Relaxed structures: RbPN2

In RbPN2, every Rb atom was replaced by Na, K or Cs. Each began in the structure of RbPN2, and the atoms and the lattice relaxed within its symmetry.

RbPN2 (Fd-3m), relaxed in PBEsol (Quantum ESPRESSO):
{"group": "Fd-3m", "origin": 2, "cell": {"a": 7.492}, "sites": [["N", "16d", 0, 0, 0.5], ["P", "8b", 0.125, 0.125, 0.625], ["Rb", "8a", 0.125, 0.125, 0.125]]}

RbPN2 (Fd-3m), relaxed in LDA (ABINIT):
{"group": "Fd-3m", "origin": 2, "cell": {"a": 7.421}, "sites": [["N", "16d", 0, 0, 0.5], ["P", "8b", 0.125, 0.125, 0.625], ["Rb", "8a", 0.125, 0.125, 0.125]]}

RbPN2 (Fd-3m), relaxed in r2SCAN (VASP):
{"group": "Fd-3m", "origin": 2, "cell": {"a": 7.47}, "sites": [["N", "16d", 0, 0, 0.5], ["P", "8b", 0.125, 0.125, 0.625], ["Rb", "8a", 0.125, 0.125, 0.125]]}

RbPN2 (Fd-3m), relaxed in vdW-DF-cx (SIESTA):
{"group": "Fd-3m", "origin": 2, "cell": {"a": 7.567}, "sites": [["N", "16d", 0, 0, 0.5], ["P", "8b", 0.125, 0.125, 0.625], ["Rb", "8a", 0.125, 0.125, 0.125]]}

NaPN2 (Fd-3m), unstable to distortion according to a learned potential, relaxed in PBEsol (Quantum ESPRESSO):
{"group": "Fd-3m", "origin": 2, "cell": {"a": 7.393}, "sites": [["N", "16d", 0, 0, 0.5], ["Na", "8a", 0.125, 0.125, 0.125], ["P", "8b", 0.125, 0.125, 0.625]]}

NaPN2 (Fd-3m), unstable to distortion according to a learned potential, relaxed in r2SCAN (VASP):
{"group": "Fd-3m", "origin": 2, "cell": {"a": 7.339}, "sites": [["N", "16d", 0, 0, 0.5], ["Na", "8a", 0.125, 0.125, 0.125], ["P", "8b", 0.125, 0.125, 0.625]]}

NaPN2 (Fd-3m), unstable to distortion according to a learned potential, relaxed in vdW-DF-cx (SIESTA):
{"group": "Fd-3m", "origin": 2, "cell": {"a": 7.463}, "sites": [["N", "16d", 0, 0, 0.5], ["Na", "8a", 0.125, 0.125, 0.125], ["P", "8b", 0.125, 0.125, 0.625]]}

KPN2 (Fd-3m), unstable to distortion according to a learned potential, relaxed in PBEsol (Quantum ESPRESSO):
{"group": "Fd-3m", "origin": 2, "cell": {"a": 7.439}, "sites": [["K", "8a", 0.125, 0.125, 0.125], ["N", "16d", 0, 0, 0.5], ["P", "8b", 0.125, 0.125, 0.625]]}

KPN2 (Fd-3m), unstable to distortion according to a learned potential, relaxed in vdW-DF-cx (SIESTA):
{"group": "Fd-3m", "origin": 2, "cell": {"a": 7.513}, "sites": [["K", "8a", 0.125, 0.125, 0.125], ["N", "16d", 0, 0, 0.5], ["P", "8b", 0.125, 0.125, 0.625]]}

CsPN2 (Fd-3m), relaxed in PBEsol (Quantum ESPRESSO):
{"group": "Fd-3m", "origin": 2, "cell": {"a": 7.596}, "sites": [["Cs", "8a", 0.125, 0.125, 0.125], ["N", "16d", 0, 0, 0.5], ["P", "8b", 0.125, 0.125, 0.625]]}

CsPN2 (Fd-3m), relaxed in LDA (ABINIT):
{"group": "Fd-3m", "origin": 2, "cell": {"a": 7.536}, "sites": [["Cs", "8a", 0.125, 0.125, 0.125], ["N", "16d", 0, 0, 0.5], ["P", "8b", 0.125, 0.125, 0.625]]}

CsPN2 (Fd-3m), relaxed in r2SCAN (VASP):
{"group": "Fd-3m", "origin": 2, "cell": {"a": 7.61}, "sites": [["Cs", "8a", 0.125, 0.125, 0.125], ["N", "16d", 0, 0, 0.5], ["P", "8b", 0.125, 0.125, 0.625]]}

CsPN2 (Fd-3m), relaxed in vdW-DF-cx (SIESTA):
{"group": "Fd-3m", "origin": 2, "cell": {"a": 7.67}, "sites": [["Cs", "8a", 0.125, 0.125, 0.125], ["N", "16d", 0, 0, 0.5], ["P", "8b", 0.125, 0.125, 0.625]]}

KPN2 (Fd-3m), held on the lattice of RbPN2, relaxed in PBEsol (Quantum ESPRESSO):
{"group": "Fd-3m", "origin": 2, "cell": {"a": 7.492}, "sites": [["K", "8a", 0.125, 0.125, 0.125], ["N", "16d", 0, 0, 0.5], ["P", "8b", 0.125, 0.125, 0.625]]}

KPN2 (Fd-3m), held on the lattice of RbPN2, relaxed in r2SCAN (VASP):
{"group": "Fd-3m", "origin": 2, "cell": {"a": 7.47}, "sites": [["K", "8a", 0.125, 0.125, 0.125], ["N", "16d", 0, 0, 0.5], ["P", "8b", 0.125, 0.125, 0.625]]}

KPN2 (Fd-3m), held on the lattice of RbPN2, relaxed in vdW-DF-cx (SIESTA):
{"group": "Fd-3m", "origin": 2, "cell": {"a": 7.567}, "sites": [["K", "8a", 0.125, 0.125, 0.125], ["N", "16d", 0, 0, 0.5], ["P", "8b", 0.125, 0.125, 0.625]]}
